Relaxed surfaces of Nb4N5 (I4/m)

Miller indices refer to the conventional cell with roughly a = 6.9 Å, c = 4.3 Å. A slab's termination, or an adsorbate's site, needn't be the most stable one. Unless it was free, the lattice is the bulk crystal's, which may come from another functional.

A (150) slab (40 N and 32 Nb atoms), relaxed in r2SCAN with the first 29 atoms held:
72
Lattice="4.2799 0 0 2.14 17.5382 0 0 0 26.4842" pbc="T T F"
N 4.28 5.705 11.143
Nb 2.14 5.654 11.323
N 2.14 0.746 11.437
Nb 4.28 0.926 11.488
N 2.14 13.491 11.746
Nb 2.14 8.517 12.003
N 4.28 8.697 12.055
Nb 4.28 3.79 12.169
N 2.14 3.739 12.349
N 2.14 16.498 12.492
Nb 4.28 16.447 12.672
N 4.28 11.539 12.786
Nb 2.14 11.719 12.838
N 2.14 6.745 13.095
Nb 2.14 1.772 13.353
N 4.28 1.952 13.404
Nb 2.14 14.583 13.518
N 4.28 14.531 13.698
N 2.14 9.752 13.841
Nb 4.28 9.701 14.021
N 4.28 4.794 14.135
Nb 2.14 4.974 14.187
N 2.14 0 14.444
Nb 4.28 12.565 14.702
N 2.14 12.745 14.753
Nb 2.14 7.837 14.867
N 4.28 7.786 15.047
N 2.14 3.007 15.19
Nb 4.28 2.956 15.37
N 4.28 3.539 7.378
Nb 2.14 3.476 7.697
N 4.28 16.037 7.881
N 2.14 1.643 8.367
Nb 4.28 1.731 8.668
N 2.14 14.16 8.757
Nb 4.28 14.339 8.898
Nb 4.28 17.245 9.232
N 2.14 4.62 9.285
N 4.28 9.329 9.256
Nb 4.28 4.447 9.358
N 2.14 17.316 9.624
N 4.28 12.395 9.7
Nb 2.14 12.527 10.032
N 2.14 7.433 10.154
Nb 4.28 7.67 10.232
N 4.28 2.702 10.399
Nb 4.28 10.545 10.638
Nb 2.14 15.349 10.626
N 4.28 15.47 10.598
N 2.14 10.563 11.034
N 2.14 15.64 15.515
Nb 4.28 15.666 15.599
N 4.28 10.719 15.801
Nb 2.14 1.004 16.11
Nb 4.28 5.844 16.052
N 2.14 5.96 16.065
N 4.28 1.065 16.379
Nb 2.14 13.624 16.511
N 4.28 13.809 16.708
N 2.14 8.876 16.9
Nb 4.28 8.84 16.998
N 4.28 3.929 17.104
Nb 2.14 16.853 17.154
Nb 4.28 11.781 17.445
N 4.28 16.842 17.481
N 2.14 11.961 17.836
Nb 2.14 6.757 17.899
N 4.28 6.995 18.074
Nb 2.14 10.1 18.499
Nb 4.28 5.019 18.668
N 4.28 10.085 18.802
N 2.14 5.145 19.086

A (301) slab (30 N and 24 Nb atoms), relaxed in r2SCAN with the first 21 atoms held:
54
Lattice="6.8791 0 0 3.4395 7.2832 0 0 0 27.8047" pbc="T T F"
Nb 2.717 0.703 11.58
N 3.44 5.397 11.881
Nb 7.602 2.808 12.182
N 4.761 0.301 12.33
Nb 5.391 5.056 12.518
N 2.802 2.51 12.737
N 7.516 4.773 13.046
Nb 4.928 2.228 13.265
N 5.558 6.982 13.454
Nb 2.717 4.475 13.601
N 6.879 1.886 13.902
Nb 7.602 6.581 14.203
N 4.761 4.074 14.351
Nb 1.952 1.545 14.54
N 9.681 6.283 14.759
N 4.077 1.262 15.067
Nb 4.928 6 15.286
N 2.118 3.472 15.475
Nb 6.156 0.965 15.623
N 6.879 5.659 15.924
Nb 4.162 3.07 16.225
N 2.222 2.945 7.567
Nb 4.051 2.587 8.372
N 6.062 2.242 8.514
Nb 9.04 4.752 8.696
Nb 1.095 2.179 9.058
N 4.099 4.478 9.062
N 8.879 6.665 9.304
N 3.369 1.608 9.842
Nb 6.097 4.068 9.784
Nb 4.022 6.306 10.246
N 8.278 3.821 10.336
Nb 5.457 1.073 10.382
N 6.147 6.028 10.676
N 0.672 1.008 10.967
Nb 8.291 5.746 11.249
N 5.544 3.153 11.444
N 1.278 0.553 16.35
Nb 8.879 5.292 16.53
N 6.232 2.805 16.764
N 4.111 5.019 17.062
Nb 1.415 2.569 17.336
Nb 6.199 4.779 17.574
N 9.009 7.169 17.598
N 3.486 2.116 17.932
N 8.1 4.317 18.402
Nb 4.135 6.701 18.394
Nb 5.658 1.642 18.639
N 6.208 6.5 18.761
N 0.711 1.475 19.173
Nb 8.326 6.204 19.28
Nb 2.784 1.097 19.386
N 3.249 5.904 19.827
N 4.609 0.827 20.175
